Relaxed structures: Fm-3m Ar(100) on Fd-3m Si(110)

3 cells of Ar(100) on 2 of Si(110), with [011] along [1-10]; the film is strained by +4.9% and −1.1% in the plane and −3.0% along its normal. The learned potential PET-MAD placed the film on the substrate, for up to three pairs of terminations. DFT then relaxed up to 6 Å on each side of the interface, with the rest of the substrate held and the rest of the film rigid, and the same atoms of each slab alone.

The interface (Ar21H4Si48), relaxed in r2SCAN+rVV10:
73
Lattice="3.8403 0 0 0 10.862 0 0 0 56" pbc="T T F"
H 0.008 2.223 7.138
H 1.932 4.58 7.138
H 0.008 7.654 7.138
H 1.932 10.011 7.138
Si 1.927 0.02 8.353
Si 0.008 1.355 8.354
Si 1.927 5.451 8.353
Si 0.008 6.786 8.354
Si 0.006 2.723 10.254
Si 1.927 4.077 10.252
Si 0.006 8.154 10.254
Si 1.927 9.508 10.252
Si 1.922 0.004 12.168
Si 0.004 1.359 12.166
Si 1.922 5.435 12.168
Si 0.004 6.79 12.166
Si 0 2.716 14.081
Si 1.92 4.073 14.081
Si 0 8.146 14.081
Si 1.92 9.504 14.081
Si 1.92 0 16.001
Si 0 1.358 16.001
Si 1.92 5.431 16.001
Si 0 6.789 16.001
Si 0 2.716 17.921
Si 1.92 4.073 17.921
Si 0 8.146 17.921
Si 1.92 9.504 17.921
Si 1.92 0 19.841
Si 0 1.358 19.841
Si 1.92 5.431 19.841
Si 0 6.789 19.841
Si 0 2.716 21.761
Si 1.92 4.073 21.761
Si 0 8.146 21.761
Si 1.92 9.504 21.761
Si 1.92 0 23.681
Si 0 1.358 23.681
Si 1.92 5.431 23.681
Si 0 6.789 23.681
Si 0 2.695 25.626
Si 1.92 4.062 25.603
Si 3.839 8.128 25.625
Si 1.919 9.494 25.601
Si 1.92 0.031 27.528
Si 1.92 5.466 27.525
Si 0 1.376 27.585
Si 0 6.812 27.584
Si 1.915 3.68 28.98
Si 1.924 9.103 28.981
Si 3.836 2.542 29.664
Si 0.005 7.964 29.671
Ar 1.837 5.342 32.684
Ar 1.854 1.727 33.212
Ar 2.304 9.026 33.165
Ar 3.771 3.638 35.693
Ar 0.375 7.187 35.716
Ar 0.148 10.831 35.856
Ar 2.082 1.788 38.374
Ar 2.082 5.409 38.374
Ar 2.082 9.03 38.374
Ar 0.161 3.599 40.885
Ar 0.161 7.219 40.885
Ar 0.161 10.84 40.885
Ar 2.082 1.788 43.395
Ar 2.082 5.409 43.395
Ar 2.082 9.03 43.395
Ar 0.135 3.589 46.032
Ar 0.135 7.209 46.032
Ar 0.135 10.83 46.032
Ar 2.035 1.779 48.701
Ar 2.035 5.399 48.701
Ar 2.035 9.02 48.701

The strained slab of Fm-3m Ar(100) alone (Ar21), relaxed in r2SCAN+rVV10:
21
Lattice="3.8403 0 0 0 10.862 0 0 0 28.8" pbc="T T F"
Ar 1.903 5.352 6.507
Ar 1.933 1.765 6.607
Ar 2.116 9.007 6.645
Ar 3.792 3.61 9.254
Ar 0.293 7.2 9.271
Ar 0.115 10.831 9.275
Ar 2.101 1.801 11.967
Ar 2.101 5.421 11.967
Ar 2.101 9.042 11.967
Ar 0.181 3.611 14.478
Ar 0.181 7.232 14.478
Ar 0.181 10.852 14.478
Ar 2.101 1.801 16.988
Ar 2.101 5.421 16.988
Ar 2.101 9.042 16.988
Ar 0.154 3.601 19.624
Ar 0.154 7.222 19.624
Ar 0.154 10.842 19.624
Ar 2.054 1.791 22.293
Ar 2.054 5.412 22.293
Ar 2.054 9.032 22.293
